Relaxed structures from a DFT study of Hf on W's site beside an adatom of H in free-standing monolayer 2H-WS2

They can include metastable forms and reference structures, such as a clean host or a free molecule. Learned potentials proposed many of the starting structures, and made any amorphous part.

A slab (HHfS72W35, charge -2, net moment 1 μB), relaxed in r2SCAN+rVV10:
109
Lattice="19.0199 0 0 -9.5099 16.4717 0 0 0 19" pbc="T T F"
S 3.17 1.828 7.414
S 6.341 1.823 7.402
S 9.51 1.823 7.399
S 12.68 1.823 7.402
S 15.851 1.828 7.414
S 0 1.913 7.376
S -1.589 4.601 7.398
S 1.59 4.601 7.398
S 4.752 4.575 7.398
S 7.923 4.568 7.391
S 11.098 4.568 7.391
S 14.269 4.575 7.398
S -3.167 7.331 7.397
S 0 7.334 7.4
S 3.167 7.331 7.397
S 6.331 7.315 7.389
S 9.51 7.313 7.384
S 12.689 7.315 7.389
S -4.748 10.069 7.404
S -1.582 10.071 7.404
S 1.583 10.071 7.404
S 4.749 10.069 7.405
S 7.905 10.052 7.371
S 11.116 10.052 7.371
S -6.332 12.802 7.425
S -3.165 12.807 7.411
S 0 12.807 7.407
S 3.166 12.807 7.412
S 6.333 12.802 7.425
S -7.852 15.504 7.396
S -4.732 15.544 7.41
S -1.579 15.547 7.404
S 1.58 15.547 7.404
S 4.733 15.544 7.41
S 7.852 15.504 7.396
S 9.51 12.824 7.46
W 9.51 5.485 8.949
W 7.92 8.227 8.944
W 11.101 8.227 8.944
W 9.511 10.934 8.9
Hf 0 0.006 8.984
W 4.758 2.747 8.963
W 7.927 2.742 8.958
W 11.094 2.742 8.958
W 14.263 2.747 8.963
W -1.598 2.786 8.968
W 1.599 2.786 8.968
W -3.171 5.508 8.961
W 0 5.511 8.964
W 3.172 5.508 8.961
W 6.34 5.489 8.954
W 12.681 5.489 8.954
W -4.753 8.235 8.959
W -1.584 8.244 8.965
W 1.585 8.244 8.965
W 4.754 8.235 8.959
W -3.163 10.977 8.971
W 0 10.98 8.97
W 3.164 10.977 8.971
W 6.337 10.971 8.969
W 12.684 10.971 8.969
W -7.9 13.705 9.015
W -4.74 13.717 8.982
W -1.579 13.721 8.972
W 1.58 13.721 8.972
W 4.741 13.717 8.982
W 7.901 13.705 9.015
W -6.295 16.469 8.976
W -3.154 16.463 8.969
W 0 16.466 8.966
W 3.155 16.463 8.969
W 6.296 16.469 8.976
S 3.176 1.842 10.524
S 6.346 1.832 10.524
S 9.51 1.831 10.522
S 12.675 1.832 10.524
S 15.845 1.842 10.524
S -1.592 4.607 10.53
S 1.593 4.607 10.53
S 4.759 4.581 10.52
S 7.927 4.576 10.515
S 11.093 4.576 10.515
S 14.262 4.581 10.52
S -3.172 7.329 10.526
S 0 7.332 10.529
S 3.173 7.329 10.526
S 6.344 7.318 10.516
S 9.51 7.316 10.504
S 12.677 7.318 10.516
S -4.753 10.056 10.528
S -1.582 10.064 10.534
S 1.583 10.064 10.534
S 4.754 10.056 10.529
S 7.941 10.058 10.506
S 11.08 10.058 10.506
S -3.157 12.802 10.539
S 0 12.806 10.536
S 3.157 12.802 10.539
S -4.723 15.553 10.542
S -1.575 15.552 10.534
S 1.576 15.552 10.534
S 4.724 15.553 10.542
S 0 1.929 10.571
S -6.309 12.781 10.554
S 6.31 12.781 10.554
S -7.835 15.538 10.584
S 7.836 15.538 10.584
S 9.51 12.919 10.686
H 9.509 13.97 11.629

A slab (HHfS72W35, charge -2, net moment 1 μB), relaxed in r2SCAN+rVV10:
109
Lattice="19.0199 0 0 -9.5099 16.4717 0 0 0 19" pbc="T T F"
S -0.006 1.919 7.734
S -7.851 15.506 7.734
S 3.169 1.829 7.773
S 6.339 1.828 7.768
S 9.508 1.828 7.768
S 12.675 1.83 7.778
S 15.843 1.834 7.786
S -1.595 4.598 7.772
S 1.588 4.597 7.767
S 4.753 4.574 7.768
S 7.922 4.573 7.769
S 11.092 4.574 7.771
S 14.26 4.575 7.775
S -3.172 7.328 7.768
S 0 7.329 7.767
S 3.17 7.328 7.767
S 6.337 7.319 7.768
S 9.508 7.318 7.77
S 12.679 7.32 7.767
S -4.749 10.059 7.768
S -1.582 10.067 7.769
S 1.586 10.07 7.772
S 4.75 10.061 7.774
S 7.923 10.061 7.777
S 11.093 10.061 7.774
S -6.325 12.79 7.772
S -3.162 12.806 7.767
S 0.004 12.809 7.772
S 3.174 12.813 7.781
S 6.33 12.795 7.786
S 9.51 12.802 7.785
S -4.734 15.547 7.767
S 7.835 15.504 7.772
S -1.578 15.552 7.767
S 1.579 15.553 7.774
S 4.737 15.555 7.786
Hf 0.004 0.002 9.304
W 9.505 0.001 9.331
W 4.752 2.743 9.328
W 7.924 2.741 9.328
W 11.087 2.744 9.332
W 14.259 2.747 9.341
W 1.601 2.776 9.329
W 17.408 2.778 9.337
W -3.175 5.506 9.332
W -0.002 5.508 9.33
W 3.17 5.502 9.328
W 6.336 5.491 9.328
W 9.506 5.488 9.328
W 12.676 5.496 9.33
W -1.583 8.238 9.329
W 1.583 8.238 9.33
W 4.754 8.23 9.331
W 7.92 8.228 9.332
W 11.098 8.229 9.33
W 14.263 8.234 9.329
W -6.328 10.968 9.332
W -3.167 10.98 9.329
W 0 10.981 9.331
W 3.167 10.982 9.337
W 6.33 10.965 9.34
W 9.51 10.974 9.34
W -4.74 13.715 9.33
W -1.583 13.723 9.33
W 1.585 13.722 9.337
W 4.747 13.721 9.349
W 11.111 13.685 9.337
W -6.305 16.469 9.33
W -3.159 16.465 9.329
W 3.152 16.47 9.341
W 15.8 0.023 9.357
W 7.92 13.67 9.357
S 3.173 1.831 10.887
S 6.339 1.828 10.887
S 9.504 1.83 10.892
S 12.667 1.836 10.897
S -0.004 1.926 10.922
S 15.836 1.858 10.91
S -1.594 4.605 10.894
S 1.59 4.599 10.891
S 4.753 4.574 10.887
S 7.921 4.573 10.887
S 11.09 4.577 10.889
S 14.258 4.584 10.892
S -3.172 7.33 10.892
S 0 7.33 10.893
S 3.169 7.325 10.892
S 6.337 7.315 10.892
S 9.509 7.315 10.889
S 12.68 7.32 10.892
S -4.747 10.058 10.892
S -1.583 10.066 10.891
S 1.582 10.066 10.893
S 4.745 10.052 10.897
S 7.924 10.051 10.897
S 11.1 10.054 10.892
S -6.318 12.788 10.894
S -3.162 12.805 10.893
S -0.002 12.807 10.893
S 3.162 12.806 10.903
S 6.319 12.771 10.912
S 9.527 12.784 10.909
S -7.844 15.504 10.922
S -4.732 15.548 10.891
S -1.581 15.552 10.892
S 1.568 15.554 10.897
S 4.711 15.557 10.912
S 7.747 15.453 11.023
H 8.973 16.156 11.266

A slab (HHfS72W35, net moment 1 μB), relaxed in r2SCAN+rVV10:
109
Lattice="19.0199 0 0 -9.5099 16.4717 0 0 0 19" pbc="T T F"
S 3.181 1.835 7.943
S 6.347 1.83 7.937
S 9.505 1.832 7.936
S 12.66 1.836 7.936
S 0.014 1.943 7.901
S 15.799 1.86 7.921
S -1.597 4.611 7.933
S 1.597 4.613 7.936
S 4.76 4.58 7.937
S 7.924 4.578 7.936
S 11.087 4.58 7.936
S 14.25 4.591 7.936
S -3.171 7.33 7.935
S 0 7.333 7.935
S 3.172 7.332 7.933
S 6.34 7.321 7.935
S 9.507 7.321 7.936
S 12.676 7.325 7.935
S -4.742 10.056 7.935
S -1.579 10.066 7.934
S 1.584 10.066 7.934
S 4.745 10.057 7.933
S 7.924 10.061 7.937
S 11.098 10.061 7.936
S -6.3 12.776 7.934
S -3.15 12.801 7.933
S 0.003 12.807 7.935
S 3.158 12.805 7.935
S 6.305 12.777 7.932
S -7.826 15.497 7.918
S -4.711 15.546 7.937
S 7.836 15.486 7.908
S -1.571 15.552 7.934
S 1.576 15.554 7.934
S 4.717 15.551 7.931
S 9.512 12.81 7.95
Hf 0.018 0.006 9.5
W 9.511 0 9.5
W 12.659 0.001 9.5
H 17.335 0.971 9.501
W 4.762 2.747 9.5
W 7.925 2.749 9.5
W -1.602 2.804 9.5
W 1.619 2.795 9.5
W 11.083 2.751 9.5
W 14.232 2.765 9.5
W -3.181 5.508 9.5
W -0.002 5.51 9.5
W 3.179 5.512 9.5
W 6.342 5.494 9.499
W 9.506 5.493 9.5
W 12.669 5.499 9.5
W -4.754 8.235 9.5
W -1.584 8.242 9.5
W 1.587 8.242 9.5
W 4.754 8.235 9.499
W 7.922 8.234 9.499
W 11.093 8.236 9.5
W -6.326 10.959 9.5
W -3.158 10.975 9.5
W 0.003 10.98 9.5
W 3.164 10.977 9.5
W 6.326 10.962 9.499
W 9.513 10.978 9.499
W -7.866 13.688 9.5
W -4.726 13.711 9.5
W -1.574 13.722 9.5
W 1.58 13.724 9.5
W 4.735 13.719 9.5
W 7.876 13.671 9.5
W -6.29 16.458 9.5
W -3.143 16.469 9.5
W 6.281 16.457 9.5
S 9.512 12.81 11.049
S 3.181 1.835 11.056
S 6.347 1.831 11.063
S 9.504 1.832 11.064
S 12.66 1.836 11.064
S 0.014 1.943 11.099
S 15.799 1.86 11.08
S -1.597 4.611 11.068
S 1.598 4.613 11.064
S 4.76 4.581 11.062
S 7.924 4.578 11.064
S 11.087 4.581 11.064
S 14.25 4.591 11.064
S -3.172 7.33 11.066
S 0.001 7.333 11.065
S 3.172 7.332 11.067
S 6.34 7.321 11.064
S 9.507 7.322 11.063
S 12.676 7.325 11.064
S -4.743 10.057 11.065
S -1.579 10.066 11.066
S 1.584 10.066 11.065
S 4.745 10.057 11.066
S 7.924 10.061 11.062
S 11.097 10.061 11.064
S -6.3 12.776 11.066
S -3.15 12.801 11.067
S 0.003 12.807 11.066
S 3.158 12.805 11.065
S 6.305 12.777 11.067
S -7.826 15.496 11.082
S -4.711 15.546 11.063
S 7.836 15.485 11.092
S -1.571 15.552 11.067
S 1.576 15.554 11.066
S 4.717 15.551 11.068

A slab (HHfS72W35, net moment 1 μB), relaxed in HSE06:
109
Lattice="18.9535 0 0 -9.4768 16.4142 0 0 0 19" pbc="T T F"
S 3.173 1.831 7.946
S 6.325 1.825 7.942
S 9.47 1.827 7.941
S 12.614 1.83 7.94
S 0.011 1.944 7.9
S 15.743 1.855 7.926
S -1.593 4.597 7.937
S 1.591 4.593 7.942
S 4.742 4.566 7.943
S 7.895 4.563 7.941
S 11.047 4.565 7.941
S 14.199 4.577 7.94
S -3.161 7.305 7.94
S 0 7.306 7.94
S 3.159 7.305 7.938
S 6.317 7.295 7.941
S 9.473 7.297 7.942
S 12.631 7.3 7.941
S -4.726 10.021 7.941
S -1.574 10.03 7.939
S 1.577 10.03 7.939
S 4.727 10.02 7.939
S 7.896 10.026 7.942
S 11.058 10.026 7.941
S -6.271 12.728 7.936
S 6.276 12.73 7.933
S -3.139 12.758 7.939
S 0.002 12.762 7.939
S 3.144 12.76 7.939
S -7.792 15.435 7.919
S 7.804 15.429 7.914
S -4.698 15.494 7.942
S -1.567 15.498 7.938
S 1.567 15.5 7.938
S 4.697 15.496 7.934
S 9.48 12.77 7.96
Hf 0.031 0.018 9.5
W 9.476 0.001 9.5
W 12.613 0.001 9.499
H 17.272 0.967 9.499
W 4.747 2.739 9.501
W 7.897 2.74 9.501
W 11.043 2.741 9.5
W -1.601 2.797 9.5
W 1.616 2.779 9.501
W 14.181 2.756 9.499
W -3.171 5.49 9.5
W -0.003 5.49 9.501
W 3.166 5.492 9.501
W 6.32 5.475 9.501
W 9.472 5.475 9.501
W 12.624 5.481 9.5
W -4.738 8.205 9.501
W -1.579 8.213 9.501
W 1.58 8.213 9.501
W 4.735 8.206 9.501
W 7.893 8.206 9.501
W 11.054 8.207 9.501
W -6.304 10.921 9.501
W -3.148 10.937 9.501
W 0.002 10.941 9.5
W 3.151 10.938 9.5
W 6.302 10.924 9.5
W 9.479 10.939 9.5
W -7.824 13.634 9.501
W 7.833 13.62 9.499
W -4.709 13.664 9.501
W -1.569 13.675 9.5
W 1.572 13.677 9.499
W 4.715 13.671 9.499
W -6.268 16.41 9.501
W -3.133 16.411 9.501
W 6.253 16.402 9.499
S 9.479 12.77 11.04
S 3.172 1.83 11.055
S 6.325 1.825 11.059
S 9.471 1.826 11.06
S 12.614 1.829 11.058
S 0.01 1.943 11.1
S 15.742 1.854 11.072
S -1.593 4.596 11.064
S 1.591 4.593 11.06
S 4.742 4.566 11.059
S 7.896 4.563 11.06
S 11.047 4.565 11.06
S 14.199 4.575 11.06
S -3.161 7.305 11.062
S 0 7.306 11.061
S 3.159 7.305 11.063
S 6.317 7.296 11.061
S 9.473 7.297 11.059
S 12.631 7.299 11.061
S -4.726 10.021 11.061
S -1.574 10.03 11.062
S 1.577 10.031 11.061
S 4.727 10.021 11.061
S 7.895 10.027 11.058
S 11.057 10.026 11.06
S -6.272 12.728 11.066
S 6.275 12.731 11.066
S -3.139 12.758 11.063
S 0.002 12.763 11.061
S 3.144 12.761 11.06
S -7.793 15.435 11.081
S 7.803 15.43 11.084
S -4.697 15.494 11.059
S -1.566 15.498 11.063
S 1.568 15.5 11.061
S 4.698 15.496 11.064

A slab (HHfS72W35, charge +2, net moment 1 μB), relaxed in rev-vdW-DF2:
109
Lattice="19.0394 0 0 -9.5197 16.4886 0 0 0 19" pbc="T T F"
S 3.181 1.834 7.302
S 6.354 1.834 7.293
S 9.517 1.834 7.292
S 12.683 1.834 7.304
S 15.851 1.835 7.31
S 0 1.948 7.275
S -1.601 4.626 7.292
S 1.599 4.629 7.29
S 4.765 4.588 7.292
S 7.935 4.58 7.293
S 11.1 4.578 7.295
S 14.267 4.587 7.296
S -3.178 7.339 7.29
S -0.001 7.349 7.289
S 3.177 7.343 7.29
S 6.346 7.325 7.293
S 9.516 7.325 7.294
S 12.691 7.326 7.291
S -4.752 10.067 7.29
S -1.581 10.079 7.289
S 1.584 10.078 7.292
S 4.751 10.068 7.297
S 7.93 10.065 7.303
S 11.105 10.062 7.296
S -6.312 12.788 7.291
S -3.157 12.813 7.29
S 0.001 12.822 7.292
S 3.162 12.817 7.302
S 6.309 12.783 7.297
S 9.517 12.811 7.311
S -7.832 15.512 7.271
S -4.71 15.559 7.29
S -1.571 15.568 7.291
S 1.573 15.569 7.298
S 4.706 15.562 7.298
S 7.843 15.519 7.357
Hf 0.055 0.024 8.853
W 6.373 -0.001 8.871
W 9.517 0.003 8.875
W 12.662 -0.001 8.884
W 15.754 0.008 8.891
W 7.936 2.75 8.871
W 11.095 2.749 8.876
W -1.602 2.809 8.873
W 1.602 2.813 8.869
W 4.763 2.751 8.869
W 14.272 2.757 8.879
W -0.001 5.525 8.87
W 3.187 5.519 8.87
W 6.349 5.496 8.871
W 9.518 5.496 8.872
W 12.684 5.501 8.872
W 15.85 5.516 8.872
W -4.761 8.244 8.87
W 4.761 8.242 8.874
W 7.928 8.233 8.875
W 11.107 8.233 8.872
W -1.589 8.255 8.87
W 1.587 8.252 8.871
W -3.165 10.984 8.87
W 0 10.993 8.872
W 3.164 10.984 8.877
W 6.331 10.967 8.884
W 9.523 10.981 8.879
W 12.702 10.969 8.872
W 7.882 13.638 8.89
W -7.885 13.694 8.874
W -4.737 13.724 8.87
W -1.579 13.736 8.872
W 1.576 13.736 8.877
W 4.742 13.73 8.884
W -6.279 16.472 8.869
S 3.181 1.833 10.435
S 6.352 1.834 10.447
S 1.599 4.627 10.448
S 4.764 4.586 10.448
S 7.85 15.522 10.397
S -4.712 15.56 10.449
S 9.513 1.835 10.455
S 12.677 1.842 10.456
S 0.001 1.945 10.46
S 15.853 1.853 10.453
S -1.599 4.629 10.45
S 7.934 4.58 10.45
S 11.1 4.581 10.451
S 14.267 4.595 10.452
S -3.177 7.341 10.451
S -0.002 7.348 10.452
S 3.175 7.34 10.453
S 6.345 7.321 10.454
S 9.518 7.322 10.452
S 12.692 7.327 10.452
S -4.751 10.067 10.451
S -1.583 10.078 10.452
S 1.58 10.075 10.454
S 4.744 10.06 10.459
S 7.934 10.057 10.456
S 11.112 10.058 10.452
S -6.309 12.788 10.452
S -3.159 12.812 10.451
S -0.004 12.82 10.455
S 3.155 12.813 10.457
S 6.299 12.773 10.476
S 9.534 12.803 10.452
S -7.834 15.515 10.464
S -1.575 15.567 10.453
S 1.563 15.567 10.459
S 4.692 15.558 10.475
H 7.584 15.37 11.729

A slab (HHfS72W35, charge +1, net moment 2 μB), relaxed in rev-vdW-DF2:
109
Lattice="19.0394 0 0 -9.5197 16.4886 0 0 0 19" pbc="T T F"
S 3.182 1.837 7.312
S 6.354 1.832 7.307
S 9.516 1.834 7.307
S 12.682 1.834 7.314
S 15.85 1.838 7.316
S 0.001 1.952 7.276
S -1.6 4.625 7.304
S 1.6 4.628 7.304
S 4.764 4.587 7.307
S 7.934 4.581 7.307
S 11.1 4.578 7.307
S 14.268 4.588 7.306
S -3.176 7.34 7.302
S -0.001 7.349 7.303
S 3.177 7.343 7.305
S 6.346 7.324 7.308
S 9.515 7.324 7.307
S 12.691 7.327 7.305
S -4.751 10.068 7.302
S -1.581 10.079 7.304
S 1.584 10.078 7.307
S 4.749 10.067 7.309
S 7.93 10.066 7.315
S 11.107 10.062 7.306
S -6.313 12.79 7.303
S -3.156 12.813 7.303
S 0 12.822 7.307
S 3.161 12.818 7.313
S 6.311 12.784 7.305
S 9.517 12.808 7.317
S -7.829 15.513 7.276
S 7.841 15.519 7.349
S -4.711 15.56 7.303
S -1.572 15.568 7.305
S 1.573 15.568 7.309
S 4.708 15.563 7.306
Hf 0.044 0.026 8.849
W 9.518 0.001 8.887
W 15.761 0.011 8.893
W 7.933 2.75 8.885
W 11.096 2.749 8.887
W -1.601 2.801 8.881
W 1.603 2.807 8.877
W 4.764 2.751 8.882
W 14.271 2.759 8.887
W -0.002 5.526 8.881
W 3.185 5.52 8.884
W 6.348 5.496 8.885
W 9.518 5.495 8.884
W 12.685 5.499 8.883
W 15.852 5.517 8.882
W -4.759 8.245 8.882
W 4.761 8.243 8.887
W 7.929 8.235 8.887
W 11.105 8.236 8.883
W -1.588 8.254 8.883
W 1.586 8.252 8.885
W -3.166 10.986 8.883
W 0.001 10.993 8.886
W 3.165 10.985 8.889
W 6.329 10.968 8.893
W 9.525 10.98 8.888
W 12.704 10.97 8.882
W 7.888 13.644 8.893
W -7.892 13.7 8.881
W -4.736 13.724 8.881
W -1.581 13.737 8.885
W 1.576 13.737 8.889
W 4.742 13.73 8.891
W -6.286 16.474 8.877
W -3.147 16.487 8.884
W 3.143 16.486 8.893
S 3.178 1.834 10.446
S 7.852 15.526 10.402
S 6.351 1.832 10.46
S 9.514 1.835 10.465
S 12.679 1.841 10.464
S 0 1.938 10.466
S 15.853 1.853 10.458
S -1.598 4.623 10.458
S 1.597 4.623 10.458
S 4.763 4.585 10.46
S 7.934 4.581 10.462
S 11.101 4.581 10.462
S 14.269 4.594 10.461
S -3.176 7.339 10.462
S -0.003 7.346 10.464
S 3.175 7.34 10.466
S 6.346 7.322 10.465
S 9.518 7.323 10.462
S 12.693 7.328 10.46
S -4.752 10.068 10.462
S -1.583 10.078 10.464
S 1.581 10.076 10.467
S 4.745 10.061 10.47
S 7.934 10.06 10.464
S 11.113 10.06 10.461
S -6.314 12.793 10.459
S -3.16 12.813 10.463
S -0.003 12.82 10.466
S 3.158 12.816 10.466
S 6.304 12.778 10.48
S 9.531 12.804 10.457
S -7.841 15.519 10.466
S -4.718 15.561 10.458
S -1.576 15.568 10.465
S 1.566 15.567 10.47
S 4.699 15.56 10.479
H 7.554 15.352 11.724

A slab (HHfS72W35, net moment 1 μB), relaxed in rev-vdW-DF2:
109
Lattice="19.0394 0 0 -9.5197 16.4886 0 0 0 19" pbc="T T F"
S 3.168 1.829 7.323
S 6.351 1.834 7.308
S 9.518 1.833 7.31
S 12.682 1.832 7.317
S 15.85 1.843 7.319
S 0.006 1.943 7.284
S -1.601 4.615 7.31
S 1.596 4.633 7.3
S 4.763 4.583 7.308
S 7.932 4.579 7.311
S 11.101 4.58 7.311
S 14.271 4.585 7.313
S -3.177 7.34 7.304
S -0.002 7.346 7.305
S 3.175 7.341 7.308
S 6.346 7.327 7.31
S 9.517 7.324 7.311
S 12.69 7.326 7.31
S -4.752 10.067 7.304
S -1.584 10.078 7.306
S 1.584 10.079 7.306
S 4.751 10.068 7.31
S 7.928 10.067 7.316
S 11.107 10.067 7.312
S -6.323 12.794 7.309
S -3.159 12.814 7.304
S 0.002 12.821 7.306
S 3.162 12.818 7.312
S 6.321 12.793 7.311
S 9.52 12.805 7.319
S -7.834 15.522 7.283
S 7.846 15.523 7.332
S -4.709 15.554 7.299
S -1.574 15.568 7.307
S 1.575 15.57 7.309
S 4.72 15.566 7.311
Hf 0.025 0.015 8.862
W 6.368 -0.001 8.883
W 9.519 0 8.887
W 15.783 0.016 8.895
W 4.759 2.747 8.883
W 7.933 2.747 8.886
W -1.606 2.788 8.887
W 1.593 2.827 8.881
W 11.098 2.751 8.889
W 14.267 2.755 8.892
W -3.184 5.52 8.886
W -0.002 5.522 8.884
W 3.183 5.515 8.884
W 6.345 5.497 8.886
W 9.517 5.495 8.887
W 12.686 5.497 8.887
W -4.759 8.245 8.885
W 4.759 8.243 8.887
W 7.931 8.236 8.889
W 11.104 8.238 8.887
W -1.589 8.252 8.884
W 1.585 8.254 8.885
W -6.331 10.971 8.885
W -3.168 10.987 8.883
W 0 10.992 8.884
W 3.166 10.986 8.888
W 6.329 10.971 8.893
W 9.52 10.978 8.891
W -7.908 13.704 8.886
W -4.738 13.726 8.883
W -1.579 13.734 8.884
W 1.578 13.738 8.888
W 4.74 13.729 8.889
W 7.905 13.66 8.895
W -6.275 16.454 8.881
W 3.146 16.484 8.893
S 3.166 1.828 10.44
S 7.851 15.525 10.418
S 6.348 1.833 10.46
S 9.515 1.832 10.464
S 12.678 1.836 10.467
S 0.007 1.938 10.472
S 15.852 1.856 10.465
S -1.599 4.617 10.46
S 1.595 4.631 10.466
S 4.761 4.581 10.46
S 7.931 4.579 10.461
S 11.101 4.582 10.464
S 14.272 4.592 10.463
S -3.176 7.341 10.465
S -0.003 7.345 10.463
S 3.173 7.339 10.463
S 6.344 7.324 10.464
S 9.519 7.323 10.464
S 12.691 7.328 10.462
S -4.75 10.068 10.464
S -1.585 10.078 10.462
S 1.581 10.078 10.465
S 4.746 10.063 10.469
S 7.929 10.061 10.466
S 11.113 10.064 10.462
S -6.321 12.796 10.459
S -3.16 12.814 10.462
S -0.002 12.819 10.464
S 3.158 12.816 10.465
S 6.312 12.786 10.474
S 9.534 12.801 10.464
S -7.837 15.525 10.471
S -4.712 15.555 10.465
S -1.578 15.567 10.462
S 1.568 15.567 10.468
S 4.709 15.562 10.474
H 7.482 15.313 11.717

A slab (HHfS72W35, charge -1), relaxed in rev-vdW-DF2:
109
Lattice="19.0394 0 0 -9.5197 16.4886 0 0 0 19" pbc="T T F"
S 3.175 1.833 7.333
S 6.349 1.831 7.324
S 9.518 1.832 7.325
S 12.688 1.832 7.331
S 15.86 1.842 7.339
S 0 1.929 7.289
S -1.595 4.608 7.327
S 1.594 4.609 7.321
S 4.76 4.583 7.324
S 7.932 4.58 7.325
S 11.104 4.58 7.327
S 14.275 4.583 7.33
S -3.175 7.337 7.323
S -0.001 7.339 7.322
S 3.173 7.337 7.321
S 6.346 7.327 7.325
S 9.518 7.327 7.328
S 12.692 7.328 7.327
S -4.753 10.071 7.323
S -1.585 10.078 7.321
S 1.584 10.078 7.321
S 4.752 10.069 7.323
S 7.93 10.072 7.331
S 11.107 10.071 7.331
S -6.327 12.803 7.327
S -3.164 12.818 7.322
S 0 12.821 7.32
S 3.163 12.819 7.324
S 6.325 12.799 7.319
S 9.526 12.814 7.339
S -7.849 15.524 7.289
S 7.864 15.533 7.338
S -4.731 15.564 7.321
S -1.579 15.568 7.321
S 1.577 15.569 7.323
S 4.727 15.567 7.319
Hf 0.054 0.032 8.898
W 15.79 0.007 8.906
W 7.933 2.747 8.9
W 11.101 2.748 8.903
W -1.602 2.788 8.907
W 1.6 2.791 8.901
W 4.763 2.75 8.899
W 14.272 2.753 8.908
W -3.178 5.515 8.903
W 0.001 5.517 8.901
W 3.177 5.514 8.899
W 6.346 5.496 8.9
W 9.517 5.495 8.902
W 12.689 5.498 8.903
W -4.758 8.245 8.902
W 4.756 8.243 8.9
W 7.93 8.24 8.903
W 11.106 8.24 8.903
W -1.586 8.252 8.9
W 1.586 8.252 8.899
W -6.333 10.979 8.903
W -3.167 10.989 8.9
W 0 10.992 8.898
W 3.166 10.987 8.9
W 6.33 10.977 8.905
W 9.52 10.984 8.908
W -7.907 13.707 8.907
W -4.742 13.732 8.901
W -1.581 13.736 8.899
W 1.579 13.737 8.899
W 4.743 13.731 8.9
W 7.901 13.671 8.906
W -6.302 16.479 8.901
W -3.156 16.483 8.899
W -0.003 16.486 8.9
W 3.152 16.482 8.905
S 7.866 15.534 10.423
S 3.178 1.835 10.468
S 6.349 1.831 10.474
S 9.515 1.831 10.476
S 12.682 1.833 10.48
S 0.005 1.936 10.514
S 15.86 1.851 10.478
S -1.593 4.613 10.48
S 1.596 4.612 10.479
S 4.76 4.583 10.474
S 7.931 4.579 10.475
S 11.102 4.58 10.477
S 14.275 4.589 10.478
S -3.173 7.339 10.479
S 0 7.341 10.477
S 3.171 7.337 10.477
S 6.343 7.325 10.476
S 9.518 7.325 10.478
S 12.693 7.328 10.477
S -4.75 10.071 10.479
S -1.583 10.078 10.476
S 1.582 10.077 10.476
S 4.746 10.066 10.479
S 7.928 10.066 10.48
S 11.111 10.068 10.479
S -6.321 12.802 10.48
S -3.162 12.818 10.477
S -0.001 12.82 10.476
S 3.16 12.817 10.476
S 6.314 12.792 10.487
S 9.532 12.81 10.478
S -7.841 15.525 10.514
S -4.728 15.565 10.479
S -1.58 15.567 10.477
S 1.571 15.566 10.479
S 4.716 15.56 10.487
H 7.465 15.302 11.711
